Relaxed structures from a DFT study of these cases:
- tricarbonyl(trimethylenemethane)ruthenium adsorbed on a full inhibitor layer of butanoic acid (bound by nPrCOOH + NH2* → C4H7O2* + NH3; 4.3 per nm²) on amorphous Si3N4 with 4.3 NH2 and 4.3 NH per nm²
- the reaction [C4H7O2]* + Ru(tmm)(CO)3 → [C4H7O2]Ru(tmm)(CO)2* + CO (Ru(tmm)(CO)3 = tricarbonyl(trimethylenemethane)ruthenium) at a full inhibitor layer of butanoic acid (bound by nPrCOOH + NH2* → C4H7O2* + NH3; 4.3 per nm²) on amorphous Si3N4 with 4.3 NH2 and 4.3 NH per nm²
- the reaction N-H* + Ru(tmm)(CO)3 → N-Ru(CO)3(tmm·H)* (Ru(tmm)(CO)3 = tricarbonyl(trimethylenemethane)ruthenium) at a full inhibitor layer of butanoic acid (bound by nPrCOOH + NH2* → C4H7O2* + NH3; 4.3 per nm²) on amorphous Si3N4 with 4.3 NH2 and 4.3 NH per nm²
- the reaction Ru(tmm)(CO)3 → Ru(tmm)(CO)2* + CO (Ru(tmm)(CO)3 = tricarbonyl(trimethylenemethane)ruthenium) at a full inhibitor layer of butanoic acid (bound by nPrCOOH + NH2* → C4H7O2* + NH3; 4.3 per nm²) on amorphous Si3N4 with 4.3 NH2 and 4.3 NH per nm²
- tricarbonyl(trimethylenemethane)ruthenium adsorbed on a full inhibitor layer of butanoic acid (bound by nPrCOOH + NH2* → C4H7O2* + NH3; 4.3 per nm²), less one molecule per cell, on amorphous Si3N4 with 4.3 NH2 and 4.3 NH per nm²
- the reaction Ru(tmm)(CO)3 → Ru(tmm)(CO)2* + CO (Ru(tmm)(CO)3 = tricarbonyl(trimethylenemethane)ruthenium) at a full inhibitor layer of butanoic acid (bound by nPrCOOH + NH2* → C4H7O2* + NH3; 4.3 per nm²), less one molecule per cell, on amorphous Si3N4 with 4.3 NH2 and 4.3 NH per nm²
- the reaction [C4H7O2]* + Ru(tmm)(CO)3 → [C4H7O2]Ru(tmm)(CO)2* + CO (Ru(tmm)(CO)3 = tricarbonyl(trimethylenemethane)ruthenium) at a full inhibitor layer of butanoic acid (bound by nPrCOOH + NH2* → C4H7O2* + NH3; 4.3 per nm²), less one molecule per cell, on amorphous Si3N4 with 4.3 NH2 and 4.3 NH per nm²
- the reaction N-H* + Ru(tmm)(CO)3 → N-Ru(CO)3(tmm·H)* (Ru(tmm)(CO)3 = tricarbonyl(trimethylenemethane)ruthenium) at a full inhibitor layer of butanoic acid (bound by nPrCOOH + NH2* → C4H7O2* + NH3; 4.3 per nm²), less one molecule per cell, on amorphous Si3N4 with 4.3 NH2 and 4.3 NH per nm²

They can include metastable forms and reference structures, such as a clean host or a free molecule. Learned potentials proposed many of the starting structures, and made any amorphous part.

A slab (C27H59N41O13RuSi31), relaxed in r2SCAN+rVV10 with the first 39 atoms held:
172
Lattice="10.7284 0 0 0.5929 10.8538 0 0 0 30" pbc="T T F"
H 2.188 4.547 6
H 5.754 2.33 6.18
H 10.494 4.261 6.169
H 3.997 7.335 6.398
H 6.981 8.052 6.418
H 3.483 2.948 6.589
H 6.258 10.457 6.727
H 5.228 4.859 6.786
Si 1.007 4.577 6.898
H 1.956 8.568 7.009
H 10.335 1.802 7.178
N 3.734 6.919 7.282
Si 5.192 1.868 7.478
N 3.711 2.662 7.536
N 8.811 6.255 7.483
H 2.967 10.382 7.474
N 5.474 0.144 7.553
H 8.732 0.884 7.606
H 11.187 8.916 7.608
N 0.959 6.191 7.706
Si 7.428 7.49 7.714
N 8.138 0.096 7.828
Si 4.791 5.75 7.882
Si 2.231 7.385 7.867
N 10.335 8.554 8.019
N 1.193 3.546 8.275
Si 10.277 6.88 8.401
N 3.258 10.443 8.433
Si 10.619 2.415 8.501
N 6.178 6.616 8.522
Si 6.697 0.455 8.707
N 6.376 2.136 8.839
Si 2.889 3.427 8.774
Si 9.291 9.658 8.783
Si 8.696 4.95 8.914
N 7.897 8.588 8.904
N 9.094 3.269 8.985
N 3.942 4.813 9.137
N 2.371 7.853 9.543
Si 2.267 0.798 9.612
N 0.545 1.146 9.561
Si 3.481 9.261 9.635
Si 7.493 3.034 9.839
N 9.803 5.951 9.791
N 7.27 4.741 9.885
N 3.085 2.265 9.992
N 4.978 8.642 10.025
Si 6.636 8.92 10.035
Si 6.414 6.196 10.216
N 7.101 10.533 10.335
N 9.639 10.546 10.31
Si 3.921 5.091 10.826
N 3.423 10.564 10.804
Si 10.527 0.27 10.889
Si 1.958 7.069 11.101
N 7.025 7.588 11.088
N 4.997 6.29 11.231
N 2.284 5.334 11.262
N 7.78 2.479 11.476
Si 10.013 5.763 11.464
Si 8.418 10.346 11.509
Si 3.671 2.458 11.607
N 4.662 3.8 11.622
Si 4.701 7.94 11.634
N 0.966 9.682 11.582
N 11.103 7.062 11.745
N 10.488 4.12 11.89
N 3.029 7.995 12.139
N 4.751 1.266 12.179
Si 4.386 10.71 12.249
N 10.499 1.364 12.268
Si 9.423 2.748 12.287
Si 1.442 4.238 12.336
N 8.952 8.866 12.333
Si 10.628 8.586 12.406
Si 6.446 1.735 12.523
N 8.691 6.028 12.508
Si 7.922 7.52 12.507
N 2.224 2.706 12.555
H 4.912 4.116 12.556
N 5.273 9.279 12.608
Si 2.131 9.367 12.826
N 7.364 0.369 12.896
Si 1.293 1.393 13.202
N 2.94 10.837 13.295
H 8.782 5.538 13.405
H 5.576 9.187 13.568
H 7.855 10.654 13.734
O 6.267 2.808 13.804
N 0.837 8.841 13.85
O 9.012 2.808 13.898
O 1.367 4.962 13.859
O 7.059 7.497 13.946
O 3.586 5.181 14.102
C 2.46 5.332 14.531
H 0.896 8.195 14.621
H 3.89 7.687 14.686
O 0.868 1.795 14.75
C 5.655 2.46 14.964
C 9.071 3.536 15.003
O 9.115 4.751 15.008
C 7.317 8.124 15.12
O 5.178 1.366 15.155
O 7.638 9.287 15.181
H 9.356 0.739 15.518
H 4.973 4.336 15.571
H 3.124 10.803 15.647
H 7.681 1.171 15.709
C 3.609 7.954 15.706
H 2.752 8.628 15.661
H 1.204 6.476 15.788
C 1.566 1.753 15.922
H 6.655 4.07 15.89
C 2.131 5.905 15.875
C 5.676 3.587 15.953
H 7.859 6.387 16.136
C 8.662 1.266 16.177
H 6.161 6.746 16.217
H 4.431 8.513 16.155
C 9.056 2.733 16.277
C 7.15 7.209 16.297
H 1.54 10.639 16.34
C 1.87 0.372 16.41
O 1.846 2.776 16.496
H 1.88 5.027 16.476
C 3.263 6.704 16.5
H 4.14 6.056 16.575
H 10.063 2.839 16.698
H 8.403 3.265 16.976
O 10.989 8.413 16.992
H 6.17 9.658 17.323
H 4.271 2.952 17.444
C 5.341 3.163 17.375
C 8.623 0.61 17.549
H 2.984 6.965 17.526
H 8.923 10.418 17.461
H 5.854 2.221 17.597
C 7.372 7.875 17.649
H 8.342 8.377 17.627
C 2.511 0.294 17.786
H 3.394 0.937 17.797
H 3.471 10.126 17.926
H 9.599 0.655 18.039
C 11.038 7.936 18.034
C 6.293 8.866 18.065
H 7.904 1.105 18.207
H 5.207 5.161 18.236
H 5.332 8.363 18.201
H 6.809 4.438 18.345
H 1.123 4.83 18.343
C 5.738 4.22 18.399
H 9.445 5.274 18.438
H 7.452 7.088 18.403
H 1.171 1.661 18.813
C 1.578 0.655 18.934
H 6.551 9.339 19.015
H 1.332 10.809 18.99
H 5.519 3.888 19.415
C 1.202 5.153 19.372
C 9.558 5.557 19.478
Ru 11.062 7.19 19.786
H 2.101 0.616 19.891
H 2.157 4.98 19.853
H 8.643 5.687 20.043
C 10.747 5.166 20.172
C 1.978 8.015 20.32
C 9.851 8.492 20.494
O 2.983 8.465 20.63
O 9.099 9.245 20.912
C 10.897 5.722 21.48
H 1.098 5.559 22.011
H 10.015 5.866 22.091

A slab (C27H59N41O13RuSi31), relaxed in r2SCAN+rVV10 with the first 39 atoms held:
172
Lattice="10.7284 0 0 0.5929 10.8538 0 0 0 30" pbc="T T F"
H 2.188 4.547 6
H 5.754 2.33 6.18
H 10.494 4.261 6.169
H 3.997 7.335 6.398
H 6.981 8.052 6.418
H 3.483 2.948 6.589
H 6.258 10.457 6.727
H 5.228 4.859 6.786
Si 1.007 4.577 6.898
H 1.956 8.568 7.009
H 10.335 1.802 7.178
N 3.734 6.919 7.282
Si 5.192 1.868 7.478
N 3.711 2.662 7.536
N 8.811 6.255 7.483
H 2.967 10.382 7.474
N 5.474 0.144 7.553
H 8.732 0.884 7.606
H 11.187 8.916 7.608
N 0.959 6.191 7.706
Si 7.428 7.49 7.714
N 8.138 0.096 7.828
Si 4.791 5.75 7.882
Si 2.231 7.385 7.867
N 10.335 8.554 8.019
N 1.193 3.546 8.275
Si 10.277 6.88 8.401
N 3.258 10.443 8.433
Si 10.619 2.415 8.501
N 6.178 6.616 8.522
Si 6.697 0.455 8.707
N 6.376 2.136 8.839
Si 2.889 3.427 8.774
Si 9.291 9.658 8.783
Si 8.696 4.95 8.914
N 7.897 8.588 8.904
N 9.094 3.269 8.985
N 3.942 4.813 9.137
N 2.371 7.853 9.543
Si 2.268 0.8 9.61
N 0.547 1.142 9.555
Si 3.479 9.263 9.638
Si 7.493 3.034 9.836
N 9.802 5.954 9.792
N 7.269 4.741 9.884
N 3.086 2.267 9.993
N 4.977 8.65 10.036
Si 6.637 8.919 10.034
Si 6.413 6.196 10.214
N 7.106 10.531 10.335
N 9.646 10.537 10.305
Si 3.918 5.093 10.828
N 3.416 10.568 10.808
Si 10.531 0.261 10.884
Si 1.958 7.069 11.107
N 7.032 7.585 11.08
N 4.997 6.293 11.228
N 2.282 5.333 11.27
N 7.777 2.478 11.472
Si 10.014 5.759 11.464
Si 8.427 10.34 11.504
Si 3.671 2.459 11.609
N 4.654 3.806 11.635
Si 4.699 7.94 11.641
N 0.967 9.68 11.601
N 11.104 7.057 11.754
N 10.483 4.109 11.867
N 3.03 7.995 12.146
N 4.754 1.266 12.172
N 10.497 1.361 12.251
Si 9.421 2.743 12.276
Si 1.431 4.23 12.332
N 8.961 8.86 12.327
Si 4.385 10.712 12.25
Si 10.635 8.579 12.424
Si 6.452 1.726 12.518
N 8.695 6.022 12.511
Si 7.931 7.516 12.495
N 2.221 2.702 12.554
H 4.916 4.121 12.565
N 5.274 9.279 12.617
Si 2.137 9.366 12.84
N 7.378 0.366 12.888
Si 1.285 1.387 13.185
N 2.947 10.836 13.309
H 8.747 5.522 13.405
H 5.478 9.179 13.602
H 7.871 10.646 13.724
O 6.264 2.802 13.806
O 9.02 2.798 13.888
O 1.29 4.918 13.865
O 7.037 7.477 13.908
N 0.853 8.829 13.87
O 3.478 5.319 14.16
C 2.336 5.358 14.569
H 0.915 8.18 14.64
O 0.81 1.704 14.735
C 5.654 2.382 14.941
C 8.974 3.493 15.013
O 5.298 1.236 15.093
O 8.925 4.708 15.058
C 7.166 8.173 15.054
O 7.688 9.26 15.122
H 9.322 0.667 15.473
H 7.643 1.089 15.597
H 4.569 4.013 15.613
C 1.628 1.74 15.825
H 6.287 4.206 15.833
H 0.959 6.383 15.816
H 5.613 7.009 15.849
H 3.211 7.614 15.84
C 5.472 3.484 15.941
C 1.931 5.894 15.91
O 2.356 2.674 16.04
C 8.597 1.175 16.113
H 2.545 10.571 16.12
C 6.556 7.434 16.204
C 8.976 2.643 16.261
H 7.21 6.569 16.38
H 1.755 5.014 16.54
C 2.99 6.789 16.528
H 3.913 6.213 16.613
H 5.888 10.208 16.599
H 0.417 0.262 16.727
C 1.477 0.526 16.693
H 9.987 2.737 16.682
O 9.905 7.878 16.74
H 4.483 9.185 16.904
H 8.323 3.146 16.981
H 4.684 2.089 17.343
C 5.464 9.477 17.287
H 8.781 10.288 17.309
C 5.303 2.986 17.369
C 8.473 0.475 17.461
C 6.378 8.272 17.459
H 6.274 2.683 17.772
C 9.772 7.576 17.837
H 1.742 8.012 17.813
H 7.356 8.62 17.792
H 3.642 4.236 17.942
C 2.585 7.321 17.892
H 9.41 0.496 18.025
H 3.154 0.859 17.98
C 2.086 0.659 18.08
H 7.707 0.943 18.085
H 8.043 5.084 18.099
H 10.467 4.677 18.151
H 5.307 9.971 18.247
C 4.662 4.028 18.273
H 5.217 4.971 18.258
H 6 7.618 18.253
H 3.403 7.854 18.379
H 1.579 2.726 18.465
H 2.28 6.503 18.55
H 2.591 10.546 18.586
C 1.44 1.748 18.927
H 0.367 1.583 19.052
C 10.466 4.933 19.204
C 8.088 5.334 19.153
H 4.618 3.683 19.308
Ru 9.575 6.945 19.627
H 0.652 4.732 19.748
H 7.139 5.454 19.66
H 1.885 1.784 19.924
C 9.224 4.913 19.912
C 8.334 8.267 20.244
C 11.126 7.802 20.347
O 7.575 9.039 20.615
O 1.329 8.303 20.785
C 9.278 5.42 21.248
H 10.167 5.236 21.84
H 8.354 5.539 21.799

A slab (C27H59N41O13RuSi31), relaxed in r2SCAN+rVV10 with the first 39 atoms held:
172
Lattice="10.7284 0 0 0.5929 10.8538 0 0 0 30" pbc="T T F"
H 2.188 4.547 6
H 5.754 2.33 6.18
H 10.494 4.261 6.169
H 3.997 7.335 6.398
H 6.981 8.052 6.418
H 3.483 2.948 6.589
H 6.258 10.457 6.727
H 5.228 4.859 6.786
Si 1.007 4.577 6.898
H 1.956 8.568 7.009
H 10.335 1.802 7.178
N 3.734 6.919 7.282
Si 5.192 1.868 7.478
N 3.711 2.662 7.536
N 8.811 6.255 7.483
H 2.967 10.382 7.474
N 5.474 0.144 7.553
H 8.732 0.884 7.606
H 11.187 8.916 7.608
N 0.959 6.191 7.706
Si 7.428 7.49 7.714
N 8.138 0.096 7.828
Si 4.791 5.75 7.882
Si 2.231 7.385 7.867
N 10.335 8.554 8.019
N 1.193 3.546 8.275
Si 10.277 6.88 8.401
N 3.258 10.443 8.433
Si 10.619 2.415 8.501
N 6.178 6.616 8.522
Si 6.697 0.455 8.707
N 6.376 2.136 8.839
Si 2.889 3.427 8.774
Si 9.291 9.658 8.783
Si 8.696 4.95 8.914
N 7.897 8.588 8.904
N 9.094 3.269 8.985
N 3.942 4.813 9.137
N 2.371 7.853 9.543
Si 2.271 0.799 9.611
N 0.549 1.14 9.553
Si 3.481 9.262 9.637
Si 7.493 3.035 9.831
N 9.803 5.954 9.79
N 7.269 4.741 9.882
N 3.087 2.268 9.994
N 4.979 8.645 10.032
Si 6.638 8.918 10.037
Si 6.414 6.197 10.217
N 7.104 10.532 10.337
N 9.644 10.54 10.304
Si 3.915 5.097 10.828
N 3.424 10.567 10.806
Si 10.535 0.256 10.881
Si 1.953 7.075 11.111
N 7.032 7.586 11.087
N 4.997 6.293 11.23
N 2.282 5.339 11.277
N 7.777 2.474 11.463
Si 10.012 5.758 11.46
Si 8.425 10.341 11.501
Si 3.666 2.461 11.613
N 4.648 3.809 11.639
Si 4.697 7.94 11.64
N 0.967 9.674 11.595
N 11.097 7.06 11.757
N 10.481 4.107 11.857
N 3.029 7.998 12.146
N 4.752 1.269 12.179
N 10.5 1.356 12.246
Si 9.425 2.739 12.265
Si 1.427 4.236 12.337
N 8.951 8.872 12.333
Si 4.388 10.708 12.254
Si 10.628 8.583 12.433
Si 6.444 1.746 12.509
N 8.687 6.01 12.499
Si 7.938 7.511 12.501
N 2.218 2.707 12.554
H 4.918 4.125 12.567
N 5.277 9.275 12.618
Si 2.134 9.367 12.84
N 7.372 0.381 12.884
Si 1.286 1.388 13.181
N 2.948 10.837 13.303
H 8.773 5.522 13.399
H 5.521 9.136 13.591
H 7.894 10.702 13.738
O 6.274 2.833 13.783
O 9.034 2.766 13.881
O 1.253 4.913 13.863
O 7.024 7.522 13.921
N 0.846 8.846 13.868
O 3.405 5.38 14.299
C 2.245 5.347 14.649
O 0.839 1.711 14.74
H 0.878 8.215 14.653
C 5.69 2.458 14.95
C 8.981 3.485 14.99
O 8.894 4.697 15.011
O 5.293 1.331 15.139
C 7.653 7.49 15.121
O 8.838 7.701 15.238
H 3.4 7.917 15.443
H 9.379 0.694 15.467
H 4.839 4.248 15.618
H 7.691 1.077 15.723
C 1.728 1.761 15.779
H 6.564 4.158 15.832
C 5.644 3.577 15.942
H 0.818 6.353 15.86
H 5.72 7.012 15.889
H 7.051 9.956 15.917
H 2.722 10.601 15.944
O 2.416 2.729 15.97
C 1.723 5.749 15.999
C 8.688 1.188 16.154
H 5.356 9.612 16.237
C 9.037 2.666 16.255
C 6.729 7.187 16.265
H 1.377 4.812 16.446
C 3.021 7.867 16.469
H 2.107 8.462 16.526
C 1.713 0.515 16.608
H 10.064 2.779 16.624
H 7.093 6.257 16.713
C 6.348 9.65 16.694
H 0.673 0.216 16.765
H 3.674 5.847 16.858
C 2.75 6.43 16.882
H 8.412 3.176 16.994
H 3.756 8.338 17.124
C 6.753 8.316 17.297
C 5.435 3.106 17.376
H 9.149 10.3 17.439
H 6.334 10.45 17.436
C 8.717 0.521 17.523
H 4.398 2.792 17.493
H 6.05 2.217 17.553
H 3.535 0.849 17.672
H 9.835 5.62 17.697
H 7.763 8.395 17.709
C 2.496 0.606 17.907
H 2.391 6.409 17.914
H 9.678 0.672 18.021
H 6.09 8.044 18.125
H 7.945 0.931 18.18
H 6.835 4.474 18.317
H 5.181 5.08 18.256
C 5.785 4.18 18.396
H 10.789 4.191 18.355
H 3.092 10.469 18.369
H 1.966 2.633 18.471
C 10.135 5.031 18.557
O 0.625 8.822 18.831
C 1.929 1.625 18.89
H 0.89 1.392 19.139
H 8.231 6.786 19.178
H 5.615 3.83 19.415
C 11.144 7.855 19.41
C 9.267 4.953 19.691
H 2.498 1.634 19.822
C 8.564 6.16 19.996
Ru 10.779 6.224 20.341
C 1.851 5.582 20.429
O 2.913 5.158 20.478
H 10.448 3.405 20.649
C 9.804 4.26 20.819
H 7.973 6.206 20.902
H 9.247 4.261 21.748
C 10.712 6.969 22.104
O 10.635 7.398 23.162

A slab (C20H53N41O10Si31), relaxed in r2SCAN+rVV10 with the first 39 atoms held:
155
Lattice="10.7284 0 0 0.5929 10.8538 0 0 0 27.5" pbc="T T F"
H 2.188 4.547 6
H 5.754 2.33 6.18
H 10.494 4.261 6.169
H 3.997 7.335 6.398
H 6.981 8.052 6.417
H 3.483 2.948 6.589
H 6.258 10.457 6.727
H 5.228 4.859 6.786
Si 1.007 4.577 6.898
H 1.956 8.568 7.009
H 10.335 1.802 7.178
N 3.734 6.919 7.282
Si 5.192 1.868 7.478
N 3.711 2.662 7.536
N 8.811 6.255 7.483
H 2.967 10.382 7.474
N 5.474 0.144 7.553
H 8.732 0.884 7.605
H 11.187 8.916 7.608
N 0.959 6.191 7.706
Si 7.428 7.49 7.714
N 8.138 0.096 7.828
Si 4.791 5.75 7.882
Si 2.231 7.385 7.867
N 10.335 8.554 8.019
N 1.193 3.546 8.275
Si 10.277 6.88 8.401
N 3.258 10.443 8.433
Si 10.619 2.415 8.501
N 6.178 6.616 8.522
Si 6.697 0.455 8.707
N 6.376 2.136 8.839
Si 2.889 3.427 8.774
Si 9.291 9.658 8.783
Si 8.696 4.95 8.914
N 7.897 8.588 8.904
N 9.094 3.269 8.985
N 3.942 4.813 9.137
N 2.371 7.853 9.543
Si 2.269 0.799 9.612
N 0.547 1.143 9.556
Si 3.481 9.261 9.635
Si 7.493 3.034 9.838
N 9.804 5.951 9.791
N 7.27 4.741 9.884
N 3.087 2.266 9.993
N 4.978 8.643 10.025
Si 6.636 8.922 10.034
Si 6.414 6.196 10.215
N 7.103 10.534 10.335
N 9.64 10.541 10.309
Si 3.921 5.091 10.828
N 3.423 10.565 10.805
Si 10.527 0.268 10.883
Si 1.961 7.069 11.103
N 7.024 7.59 11.088
N 4.999 6.291 11.23
N 2.287 5.336 11.273
N 7.781 2.478 11.473
Si 10.014 5.762 11.462
Si 8.421 10.345 11.51
Si 3.67 2.461 11.611
N 4.66 3.803 11.629
Si 4.705 7.94 11.635
N 0.965 9.686 11.593
N 11.104 7.061 11.743
N 10.489 4.121 11.89
N 3.032 7.996 12.139
N 4.749 1.268 12.184
N 10.498 1.364 12.255
Si 9.424 2.747 12.281
N 8.956 8.865 12.335
Si 4.385 10.711 12.251
Si 1.441 4.244 12.35
Si 10.632 8.582 12.408
Si 6.447 1.735 12.522
N 8.692 6.028 12.505
Si 7.922 7.52 12.505
N 2.222 2.71 12.554
H 4.916 4.117 12.562
N 5.274 9.281 12.609
Si 2.136 9.365 12.828
N 7.366 0.369 12.896
Si 1.288 1.394 13.185
N 2.94 10.837 13.296
H 8.776 5.531 13.399
H 5.583 9.189 13.568
H 7.855 10.658 13.736
O 6.272 2.817 13.795
O 9.022 2.791 13.895
O 1.335 4.958 13.876
O 7.052 7.499 13.937
N 0.85 8.814 13.856
O 3.543 5.209 14.177
C 2.406 5.331 14.585
H 0.951 8.098 14.559
O 0.86 1.754 14.74
H 3.834 7.706 14.811
C 5.707 2.453 14.976
C 9.092 3.526 14.994
O 9.116 4.742 14.99
C 7.33 8.112 15.115
O 5.279 1.341 15.18
O 7.643 9.277 15.183
H 9.407 0.739 15.509
H 4.962 4.295 15.607
H 2.866 10.67 15.744
H 7.734 1.158 15.76
C 1.73 1.792 15.799
H 6.673 4.113 15.841
H 1.131 6.498 15.827
C 3.537 7.939 15.837
H 2.68 8.614 15.799
C 2.04 5.897 15.93
C 5.722 3.585 15.956
O 2.304 2.807 16.093
H 7.856 6.334 16.072
C 8.732 1.261 16.191
H 6.18 6.761 16.247
C 9.119 2.73 16.274
C 7.192 7.18 16.282
H 4.354 8.483 16.314
C 1.844 0.478 16.503
H 1.748 5.03 16.531
C 3.176 6.666 16.589
H 0.831 0.098 16.677
H 10.14 2.839 16.662
H 4.045 6.008 16.651
H 8.488 3.266 16.989
C 5.48 3.162 17.398
H 6.335 9.626 17.384
H 3.688 0.867 17.499
H 4.425 2.911 17.52
H 9.062 10.409 17.489
C 8.746 0.606 17.565
H 6.04 2.244 17.602
H 2.89 6.906 17.618
C 7.509 7.813 17.63
H 8.49 8.291 17.565
C 2.697 0.49 17.76
H 9.734 0.671 18.029
C 6.472 8.821 18.109
H 3.43 10.307 18.081
H 8.037 1.089 18.243
H 5.315 5.166 18.234
H 6.943 4.499 18.289
H 5.506 8.335 18.272
C 5.884 4.246 18.389
H 7.605 7.01 18.366
H 1.952 2.343 18.604
C 2.098 1.303 18.9
H 6.776 9.273 19.055
H 1.13 0.9 19.207
H 5.715 3.924 19.418
H 2.751 1.293 19.774

A slab (C20H53N41O10Si31), relaxed in r2SCAN+rVV10 with the first 39 atoms held:
155
Lattice="10.7284 0 0 0.5929 10.8538 0 0 0 27.5" pbc="T T F"
H 2.188 4.547 6
H 5.754 2.33 6.18
H 10.494 4.261 6.169
H 3.997 7.335 6.398
H 6.981 8.052 6.417
H 3.483 2.948 6.589
H 6.258 10.457 6.727
H 5.228 4.859 6.786
Si 1.007 4.577 6.898
H 1.956 8.568 7.009
H 10.335 1.802 7.178
N 3.734 6.919 7.282
Si 5.192 1.868 7.478
N 3.711 2.662 7.536
N 8.811 6.255 7.483
H 2.967 10.382 7.474
N 5.474 0.144 7.553
H 8.732 0.884 7.605
H 11.187 8.916 7.608
N 0.959 6.191 7.706
Si 7.428 7.49 7.714
N 8.138 0.096 7.828
Si 4.791 5.75 7.882
Si 2.231 7.385 7.867
N 10.335 8.554 8.019
N 1.193 3.546 8.275
Si 10.277 6.88 8.401
N 3.258 10.443 8.433
Si 10.619 2.415 8.501
N 6.178 6.616 8.522
Si 6.697 0.455 8.707
N 6.376 2.136 8.839
Si 2.889 3.427 8.774
Si 9.291 9.658 8.783
Si 8.696 4.95 8.914
N 7.897 8.588 8.904
N 9.094 3.269 8.985
N 3.942 4.813 9.137
N 2.371 7.853 9.543
Si 2.271 0.8 9.613
N 0.55 1.145 9.559
Si 3.476 9.262 9.638
Si 7.492 3.037 9.831
N 9.807 5.951 9.787
N 7.268 4.742 9.878
N 3.088 2.269 9.998
N 4.974 8.646 10.024
Si 6.632 8.923 10.03
Si 6.413 6.198 10.216
N 7.105 10.535 10.335
N 9.649 10.544 10.298
Si 3.918 5.086 10.83
N 3.421 10.568 10.81
Si 10.534 0.26 10.885
Si 1.957 7.068 11.109
N 7.011 7.597 11.09
N 4.996 6.285 11.228
N 2.281 5.329 11.273
N 7.773 2.484 11.467
Si 10.013 5.759 11.458
Si 8.434 10.335 11.493
Si 3.665 2.454 11.622
N 4.651 3.799 11.645
Si 4.706 7.935 11.634
N 0.971 9.677 11.599
N 11.103 7.056 11.759
N 10.482 4.111 11.87
N 3.034 7.991 12.143
N 4.75 1.263 12.2
N 10.488 1.359 12.254
Si 9.418 2.745 12.275
Si 1.428 4.227 12.336
N 8.963 8.866 12.312
Si 4.385 10.703 12.257
Si 10.635 8.579 12.433
Si 6.454 1.733 12.508
N 8.672 6.012 12.467
Si 7.941 7.517 12.488
N 2.209 2.694 12.563
H 4.892 4.121 12.58
N 5.273 9.273 12.611
Si 2.14 9.36 12.841
N 7.393 0.377 12.874
Si 1.278 1.375 13.191
N 2.948 10.831 13.313
H 8.696 5.509 13.364
H 5.562 9.138 13.571
H 7.906 10.716 13.738
O 6.264 2.781 13.814
O 9.041 2.814 13.896
O 1.298 4.918 13.872
O 7.06 7.588 13.925
N 0.855 8.835 13.869
O 3.501 5.259 14.134
C 2.366 5.348 14.553
H 0.874 8.201 14.652
O 0.784 1.627 14.755
O 8.602 4.767 14.922
C 5.802 2.297 14.991
C 8.824 3.576 14.959
C 7.725 7.676 15.103
O 5.676 1.109 15.196
O 8.929 7.742 15.168
H 4.558 3.85 15.586
H 3.215 7.704 15.615
C 1.589 1.744 15.84
H 1.007 6.41 15.795
H 6.243 4.164 15.886
C 1.999 5.955 15.875
O 2.399 2.629 15.953
C 5.477 3.385 15.963
H 6.07 8.522 16.101
H 8.048 2.08 16.236
H 9.773 2.179 16.193
C 8.878 2.8 16.242
H 6.185 6.787 16.212
C 6.783 7.704 16.269
C 3.052 6.931 16.376
H 2.195 10.586 16.421
H 4.003 6.401 16.47
H 1.884 5.116 16.574
C 1.313 0.689 16.875
H 0.227 0.613 17.003
H 4.571 2.063 17.36
C 5.279 2.891 17.384
H 9.609 4.459 17.38
C 8.863 3.667 17.49
H 7.899 4.177 17.574
C 7.47 7.846 17.615
H 1.709 8.091 17.619
H 8.151 8.701 17.578
C 2.666 7.568 17.699
H 6.22 2.489 17.775
H 8.096 6.966 17.791
H 3.783 4.339 17.945
H 3.418 8.289 18.024
H 3.087 0.733 18.079
C 2.02 0.933 18.201
C 4.759 3.993 18.293
H 5.435 4.853 18.303
H 1.944 1.995 18.451
H 2.566 6.815 18.486
H 5.865 8.928 18.592
H 10.148 2.423 18.711
C 9.143 2.849 18.743
C 6.464 8.025 18.744
H 8.437 2.021 18.845
H 5.772 7.18 18.801
H 2.131 9.876 19.121
C 1.458 0.087 19.336
H 4.646 3.648 19.323
H 0.401 0.308 19.506
H 9.073 3.46 19.644
H 6.959 8.116 19.711
H 1.993 0.279 20.268
